Relaxed structures: Fm-3m CaO(100) on P21/c La2SiO5(10-1)

12 cells of CaO(100) on 2 of La2SiO5(10-1), with [010] along [101]; the film is strained by +4.3% and +1.0% in the plane and −1.0% along its normal. The learned potential PET-MAD placed the film on the substrate, for up to three pairs of terminations. DFT then relaxed up to 6 Å on each side of the interface, with the rest of the substrate held and the rest of the film rigid, and the same atoms of each slab alone.

The interface (96 Ca, 48 La, 216 O and 24 Si atoms), relaxed in r2SCAN+rVV10:
384
Lattice="0 9.6815 0 -15.003 0 0 0 0 50.4" pbc="T T F"
O -14.373 5.784 6.879
O -6.872 5.784 6.879
O -11.07 2.327 7.154
O -3.568 2.327 7.154
O -12.238 9.475 7.306
O -4.736 9.475 7.306
O -9.337 4.455 7.432
O -1.836 4.455 7.432
O -8.426 9.468 7.534
O -0.925 9.468 7.534
La -12.299 4.431 7.72
La -4.798 4.431 7.72
La -14.091 8.067 7.801
La -6.589 8.067 7.801
Si -8.015 5.23 7.92
Si -0.514 5.23 7.92
Si -11.896 1.221 8.014
Si -4.394 1.221 8.014
La -8.815 2.09 8.196
La -1.313 2.09 8.196
La -10.267 8.185 8.214
La -2.766 8.185 8.214
O -12.117 6.65 8.501
O -4.616 6.65 8.501
O -13.168 1.996 8.616
O -5.667 1.996 8.616
O -14.649 4.16 8.826
O -7.147 4.16 8.826
O -8.43 6.587 8.772
O -0.928 6.587 8.772
O -10.742 0.769 9.132
O -3.24 0.769 9.132
O -11.782 4.271 10.002
O -4.281 4.271 10.002
O -7.817 0.875 10.302
O -0.315 0.875 10.302
O -14.014 8.155 10.3
O -6.512 8.155 10.3
O -9.388 2.994 10.468
O -1.887 2.994 10.468
O -10.299 7.979 10.557
O -2.798 7.979 10.557
La -13.898 2.954 10.812
La -6.396 2.954 10.812
La -12.196 6.578 10.944
La -4.694 6.578 10.944
Si -10.671 3.73 11.094
Si -3.17 3.73 11.094
Si -14.439 9.488 11.165
Si -6.937 9.488 11.165
La -8.429 6.623 11.303
La -0.928 6.623 11.303
La -10.101 0.577 11.436
La -2.599 0.577 11.436
O -14.035 5.253 11.711
O -6.533 5.253 11.711
O -13.163 0.545 11.796
O -5.661 0.545 11.796
O -10.259 5.077 11.926
O -2.757 5.077 11.926
O -11.533 2.673 11.995
O -4.032 2.673 11.995
O -8.032 8.917 12.254
O -0.531 8.917 12.254
O -14.472 2.815 13.191
O -6.971 2.815 13.191
O -12.246 6.654 13.52
O -4.744 6.654 13.52
O -10.972 9.059 13.451
O -3.47 9.059 13.451
O -9.357 1.493 13.656
O -1.856 1.493 13.656
O -8.45 6.493 13.738
O -0.948 6.493 13.738
La -12.407 1.499 14.026
La -4.905 1.499 14.026
La -14.068 5.102 14.139
La -6.566 5.102 14.139
Si -8.086 2.261 14.272
Si -0.585 2.261 14.272
Si -11.837 8.004 14.358
Si -4.335 8.004 14.358
La -10.317 5.163 14.491
La -2.816 5.163 14.491
La -8.656 8.767 14.605
La -1.155 8.767 14.605
O -12.201 3.772 14.892
O -4.699 3.772 14.892
O -13.108 8.772 14.975
O -5.607 8.772 14.975
O -8.495 3.611 15.11
O -0.994 3.611 15.11
O -14.722 1.207 15.18
O -7.221 1.207 15.18
O -10.722 7.45 15.439
O -3.22 7.45 15.439
O -11.783 1.348 16.376
O -4.281 1.348 16.376
O -7.782 7.592 16.635
O -0.281 7.592 16.635
O -14.009 5.188 16.705
O -6.508 5.188 16.705
O -9.396 0.027 16.84
O -1.895 0.027 16.84
O -10.304 5.026 16.922
O -2.802 5.026 16.922
La -13.848 0.032 17.21
La -6.347 0.032 17.21
La -12.187 3.636 17.323
La -4.686 3.636 17.323
Si -10.668 0.794 17.456
Si -3.166 0.794 17.456
Si -14.418 6.538 17.543
Si -6.917 6.538 17.543
La -8.437 3.696 17.676
La -0.935 3.696 17.676
La -10.098 7.3 17.789
La -2.596 7.3 17.789
O -14.055 2.306 18.077
O -6.553 2.306 18.077
O -13.147 7.306 18.159
O -5.646 7.306 18.159
O -10.259 2.144 18.294
O -2.757 2.144 18.294
O -11.533 9.422 18.364
O -4.032 9.422 18.364
O -8.032 5.984 18.623
O -0.531 5.984 18.623
O -14.472 9.563 19.56
O -6.971 9.563 19.56
O -4.67 3.625 19.796
O -10.976 6.144 19.801
O -3.357 6.058 19.794
O -12.212 3.749 19.934
O -9.339 8.232 20.032
O -8.425 3.584 20.112
O -0.964 3.572 20.148
O -1.846 8.249 20.084
La -12.373 8.223 20.342
La -4.974 8.196 20.433
La -6.565 2.148 20.457
La -14.06 2.195 20.517
Si -4.392 5.044 20.56
O -5.747 5.874 20.704
Si -0.552 8.998 20.676
Si -8.121 9.064 20.665
La -2.806 2.181 20.824
La -10.296 2.313 20.843
Si -11.751 5.096 20.769
La -8.331 5.828 20.997
La -1.213 5.86 21.038
O -12.151 0.863 21.246
O -4.719 0.866 21.303
O -8.571 0.756 21.432
O -0.934 0.653 21.55
O -13.005 5.838 21.464
O -14.716 7.923 21.597
O -7.25 8.059 21.628
O -10.621 4.535 21.831
O -3.442 4.497 21.813
O -11.641 8.082 22.595
O -4.609 8.123 22.829
O -6.798 2.407 22.88
O -13.919 2.349 23.001
O -0.361 4.729 23.044
O -6.7 5.115 22.951
O -2.796 2.058 23.243
O -9.252 6.666 23.222
O -2.289 6.669 23.362
La -12.17 0.671 23.564
La -4.827 0.829 23.624
La -13.617 6.807 23.63
Si -10.443 7.683 23.647
O -10.547 2.317 23.699
Si -6.606 3.766 23.806
Si -14.493 3.612 23.875
Si -3.533 7.538 23.941
La -2.859 4.228 24.039
La -6.853 7.261 24.016
La -0.964 0.583 24.092
O -9.926 9.088 24.233
La -8.482 1.338 24.281
La -10.444 4.552 24.351
O -13.949 9.051 24.414
O -5.205 3.356 24.575
O -13.262 4.469 24.553
O -2.995 8.965 24.624
O -6.789 9.52 24.566
O -7.981 3.815 24.734
O -11.355 6.785 24.688
O -0.607 2.88 24.834
O -4.491 6.57 24.849
O -7.65 7 26.462
O -10.588 4.566 26.717
O -8.258 1.878 26.811
Ca -5.435 2.332 26.947
Ca -13.282 4.605 26.918
Ca -7.897 4.662 26.9
Ca -10.959 7.209 26.899
Ca -7.676 9.324 26.929
Ca -13.341 9.494 26.922
O -0.74 9.657 26.866
O -3.112 2.358 27.012
O -13.302 7.024 27.025
Ca -5.32 6.985 27.032
Ca -3.102 9.452 27.001
Ca -10.743 2.063 27.051
O -13.151 2.213 27.052
Ca -0.687 2.37 27.062
O -0.73 4.758 27.138
Ca -0.701 7.071 27.07
O -11.015 9.476 27.065
O -5.411 9.537 27.14
O -5.566 4.642 27.234
Ca -3.129 4.737 27.257
O -2.987 7.075 27.265
O -10.603 2.213 29.324
Ca -8.122 2.155 29.26
O -5.643 2.227 29.349
O -13.107 4.641 29.333
Ca -10.617 4.643 29.276
O -8.153 4.639 29.276
O -10.594 7.039 29.264
Ca -10.654 9.448 29.313
O -8.087 9.407 29.295
Ca -13.147 2.212 29.353
Ca -3.119 2.219 29.384
O -0.633 2.255 29.393
Ca -5.646 4.633 29.432
Ca -0.603 4.669 29.414
Ca -8.088 7.05 29.359
Ca -13.181 7.068 29.351
O -5.636 7.07 29.394
O -0.607 7.108 29.393
O -13.214 9.475 29.366
Ca -5.559 9.498 29.386
O -3.08 9.521 29.405
Ca -0.634 9.527 29.366
O -3.112 4.647 29.452
Ca -3.089 7.114 29.463
O -13.124 2.223 31.726
Ca -10.623 2.223 31.726
O -8.123 2.223 31.726
Ca -5.622 2.223 31.726
O -3.122 2.223 31.726
Ca -0.621 2.223 31.726
Ca -13.124 4.644 31.726
O -10.623 4.644 31.726
Ca -8.123 4.644 31.726
O -5.622 4.644 31.726
Ca -3.122 4.644 31.726
O -0.621 4.644 31.726
O -13.124 7.064 31.726
Ca -10.623 7.064 31.726
O -8.123 7.064 31.726
Ca -5.622 7.064 31.726
O -3.122 7.064 31.726
Ca -0.621 7.064 31.726
Ca -13.124 9.484 31.726
O -10.623 9.484 31.726
Ca -8.123 9.484 31.726
O -5.622 9.484 31.726
Ca -3.122 9.484 31.726
O -0.621 9.484 31.726
Ca -13.124 2.223 34.098
O -10.623 2.223 34.098
Ca -8.123 2.223 34.098
O -5.622 2.223 34.098
Ca -3.122 2.223 34.098
O -0.621 2.223 34.098
O -13.124 4.644 34.098
Ca -10.623 4.644 34.098
O -8.123 4.644 34.098
Ca -5.622 4.644 34.098
O -3.122 4.644 34.098
Ca -0.621 4.644 34.098
Ca -13.124 7.064 34.098
O -10.623 7.064 34.098
Ca -8.123 7.064 34.098
O -5.622 7.064 34.098
Ca -3.122 7.064 34.098
O -0.621 7.064 34.098
O -13.124 9.484 34.098
Ca -10.623 9.484 34.098
O -8.123 9.484 34.098
Ca -5.622 9.484 34.098
O -3.122 9.484 34.098
Ca -0.621 9.484 34.098
O -13.124 2.223 36.471
Ca -10.623 2.223 36.471
O -8.123 2.223 36.471
Ca -5.622 2.223 36.471
O -3.122 2.223 36.471
Ca -0.621 2.223 36.471
Ca -13.124 4.644 36.471
O -10.623 4.644 36.471
Ca -8.123 4.644 36.471
O -5.622 4.644 36.471
Ca -3.122 4.644 36.471
O -0.621 4.644 36.471
O -13.124 7.064 36.471
Ca -10.623 7.064 36.471
O -8.123 7.064 36.471
Ca -5.622 7.064 36.471
O -3.122 7.064 36.471
Ca -0.621 7.064 36.471
Ca -13.124 9.484 36.471
O -10.623 9.484 36.471
Ca -8.123 9.484 36.471
O -5.622 9.484 36.471
Ca -3.122 9.484 36.471
O -0.621 9.484 36.471
Ca -13.124 2.223 38.843
O -10.623 2.223 38.843
Ca -8.123 2.223 38.843
O -5.622 2.223 38.843
Ca -3.122 2.223 38.843
O -0.621 2.223 38.843
O -13.124 4.644 38.843
Ca -10.623 4.644 38.843
O -8.123 4.644 38.843
Ca -5.622 4.644 38.843
O -3.122 4.644 38.843
Ca -0.621 4.644 38.843
Ca -13.124 7.064 38.843
O -10.623 7.064 38.843
Ca -8.123 7.064 38.843
O -5.622 7.064 38.843
Ca -3.122 7.064 38.843
O -0.621 7.064 38.843
O -13.124 9.484 38.843
Ca -10.623 9.484 38.843
O -8.123 9.484 38.843
Ca -5.622 9.484 38.843
O -3.122 9.484 38.843
Ca -0.621 9.484 38.843
O -13.128 2.222 41.203
Ca -10.619 2.223 41.209
O -8.127 2.222 41.203
Ca -5.618 2.223 41.209
O -3.126 2.222 41.203
Ca -0.617 2.223 41.209
Ca -13.12 4.643 41.209
O -10.627 4.643 41.203
Ca -8.119 4.643 41.209
O -5.626 4.643 41.203
Ca -3.118 4.643 41.209
O -0.625 4.643 41.203
O -13.128 7.063 41.203
Ca -10.619 7.064 41.209
O -8.127 7.063 41.203
Ca -5.618 7.064 41.209
O -3.126 7.063 41.203
Ca -0.617 7.064 41.209
Ca -13.12 9.484 41.209
O -10.627 9.483 41.203
Ca -8.119 9.484 41.209
O -5.626 9.483 41.203
Ca -3.118 9.484 41.209
O -0.625 9.483 41.203
Ca -13.123 2.221 43.538
O -10.625 2.22 43.515
Ca -8.122 2.221 43.538
O -5.624 2.22 43.515
Ca -3.121 2.221 43.538
O -0.623 2.22 43.515
O -13.125 4.64 43.515
Ca -10.622 4.641 43.538
O -8.124 4.64 43.515
Ca -5.621 4.641 43.538
O -3.123 4.64 43.515
Ca -0.62 4.641 43.538
Ca -13.123 7.062 43.538
O -10.625 7.06 43.515
Ca -8.122 7.062 43.538
O -5.624 7.06 43.515
Ca -3.121 7.062 43.538
O -0.623 7.06 43.515
O -13.125 9.481 43.515
Ca -10.622 9.482 43.538
O -8.124 9.481 43.515
Ca -5.621 9.482 43.538
O -3.123 9.481 43.515
Ca -0.62 9.482 43.538

The strained slab of Fm-3m CaO(100) alone (96 Ca and 96 O atoms), relaxed in r2SCAN+rVV10:
192
Lattice="0 9.6815 0 -15.003 0 0 0 0 30.24" pbc="T T F"
O -13.13 2.224 6.892
Ca -10.628 2.225 6.875
O -8.129 2.224 6.892
Ca -5.627 2.225 6.875
O -3.128 2.224 6.892
Ca -0.626 2.225 6.875
Ca -13.128 4.645 6.875
O -10.629 4.645 6.892
Ca -8.127 4.645 6.875
O -5.628 4.645 6.892
Ca -3.126 4.645 6.875
O -0.627 4.645 6.892
O -13.13 7.065 6.892
Ca -10.628 7.065 6.875
O -8.129 7.065 6.892
Ca -5.627 7.065 6.875
O -3.128 7.065 6.892
Ca -0.626 7.065 6.875
Ca -13.128 9.486 6.875
O -10.629 9.485 6.892
Ca -8.127 9.486 6.875
O -5.628 9.485 6.892
Ca -3.126 9.486 6.875
O -0.627 9.485 6.892
Ca -13.129 2.225 9.202
O -10.629 2.225 9.192
Ca -8.128 2.225 9.202
O -5.628 2.225 9.192
Ca -3.127 2.225 9.202
O -0.627 2.225 9.192
O -13.129 4.645 9.192
Ca -10.628 4.645 9.202
O -8.128 4.645 9.192
Ca -5.627 4.645 9.202
O -3.127 4.645 9.192
Ca -0.626 4.645 9.202
Ca -13.129 7.066 9.202
O -10.629 7.066 9.192
Ca -8.128 7.066 9.202
O -5.628 7.066 9.192
Ca -3.127 7.066 9.202
O -0.627 7.066 9.192
O -13.129 9.486 9.192
Ca -10.628 9.486 9.202
O -8.128 9.486 9.192
Ca -5.627 9.486 9.202
O -3.127 9.486 9.192
Ca -0.626 9.486 9.202
O -13.129 2.225 11.562
Ca -10.628 2.225 11.562
O -8.128 2.225 11.562
Ca -5.627 2.225 11.562
O -3.127 2.225 11.562
Ca -0.626 2.225 11.562
Ca -13.129 4.646 11.562
O -10.628 4.646 11.562
Ca -8.128 4.646 11.562
O -5.627 4.646 11.562
Ca -3.127 4.646 11.562
O -0.626 4.646 11.562
O -13.129 7.066 11.562
Ca -10.628 7.066 11.562
O -8.128 7.066 11.562
Ca -5.627 7.066 11.562
O -3.127 7.066 11.562
Ca -0.626 7.066 11.562
Ca -13.129 9.486 11.562
O -10.628 9.486 11.562
Ca -8.128 9.486 11.562
O -5.627 9.486 11.562
Ca -3.127 9.486 11.562
O -0.626 9.486 11.562
Ca -13.129 2.225 13.934
O -10.628 2.225 13.934
Ca -8.128 2.225 13.934
O -5.627 2.225 13.934
Ca -3.127 2.225 13.934
O -0.626 2.225 13.934
O -13.129 4.646 13.934
Ca -10.628 4.646 13.934
O -8.128 4.646 13.934
Ca -5.627 4.646 13.934
O -3.127 4.646 13.934
Ca -0.626 4.646 13.934
Ca -13.129 7.066 13.934
O -10.628 7.066 13.934
Ca -8.128 7.066 13.934
O -5.627 7.066 13.934
Ca -3.127 7.066 13.934
O -0.626 7.066 13.934
O -13.129 9.486 13.934
Ca -10.628 9.486 13.934
O -8.128 9.486 13.934
Ca -5.627 9.486 13.934
O -3.127 9.486 13.934
Ca -0.626 9.486 13.934
O -13.129 2.225 16.307
Ca -10.628 2.225 16.307
O -8.128 2.225 16.307
Ca -5.627 2.225 16.307
O -3.127 2.225 16.307
Ca -0.626 2.225 16.307
Ca -13.129 4.646 16.307
O -10.628 4.646 16.307
Ca -8.128 4.646 16.307
O -5.627 4.646 16.307
Ca -3.127 4.646 16.307
O -0.626 4.646 16.307
O -13.129 7.066 16.307
Ca -10.628 7.066 16.307
O -8.128 7.066 16.307
Ca -5.627 7.066 16.307
O -3.127 7.066 16.307
Ca -0.626 7.066 16.307
Ca -13.129 9.486 16.307
O -10.628 9.486 16.307
Ca -8.128 9.486 16.307
O -5.627 9.486 16.307
Ca -3.127 9.486 16.307
O -0.626 9.486 16.307
Ca -13.129 2.225 18.679
O -10.628 2.225 18.679
Ca -8.128 2.225 18.679
O -5.627 2.225 18.679
Ca -3.127 2.225 18.679
O -0.626 2.225 18.679
O -13.129 4.646 18.679
Ca -10.628 4.646 18.679
O -8.128 4.646 18.679
Ca -5.627 4.646 18.679
O -3.127 4.646 18.679
Ca -0.626 4.646 18.679
Ca -13.129 7.066 18.679
O -10.628 7.066 18.679
Ca -8.128 7.066 18.679
O -5.627 7.066 18.679
Ca -3.127 7.066 18.679
O -0.626 7.066 18.679
O -13.129 9.486 18.679
Ca -10.628 9.486 18.679
O -8.128 9.486 18.679
Ca -5.627 9.486 18.679
O -3.127 9.486 18.679
Ca -0.626 9.486 18.679
O -13.133 2.224 21.039
Ca -10.624 2.225 21.046
O -8.132 2.224 21.039
Ca -5.623 2.225 21.046
O -3.131 2.224 21.039
Ca -0.622 2.225 21.046
Ca -13.125 4.646 21.046
O -10.632 4.645 21.039
Ca -8.124 4.646 21.046
O -5.631 4.645 21.039
Ca -3.123 4.646 21.046
O -0.63 4.645 21.039
O -13.133 7.065 21.039
Ca -10.624 7.066 21.046
O -8.132 7.065 21.039
Ca -5.623 7.066 21.046
O -3.131 7.065 21.039
Ca -0.622 7.066 21.046
Ca -13.125 9.486 21.046
O -10.632 9.486 21.039
Ca -8.124 9.486 21.046
O -5.631 9.486 21.039
Ca -3.123 9.486 21.046
O -0.63 9.486 21.039
Ca -13.128 2.223 23.374
O -10.63 2.222 23.351
Ca -8.127 2.223 23.374
O -5.629 2.222 23.351
Ca -3.126 2.223 23.374
O -0.628 2.222 23.351
O -13.13 4.642 23.351
Ca -10.627 4.644 23.374
O -8.129 4.642 23.351
Ca -5.626 4.644 23.374
O -3.128 4.642 23.351
Ca -0.625 4.644 23.374
Ca -13.128 7.064 23.374
O -10.63 7.063 23.351
Ca -8.127 7.064 23.374
O -5.629 7.063 23.351
Ca -3.126 7.064 23.374
O -0.628 7.063 23.351
O -13.13 9.483 23.351
Ca -10.627 9.484 23.374
O -8.129 9.483 23.351
Ca -5.626 9.484 23.374
O -3.128 9.483 23.351
Ca -0.625 9.484 23.374
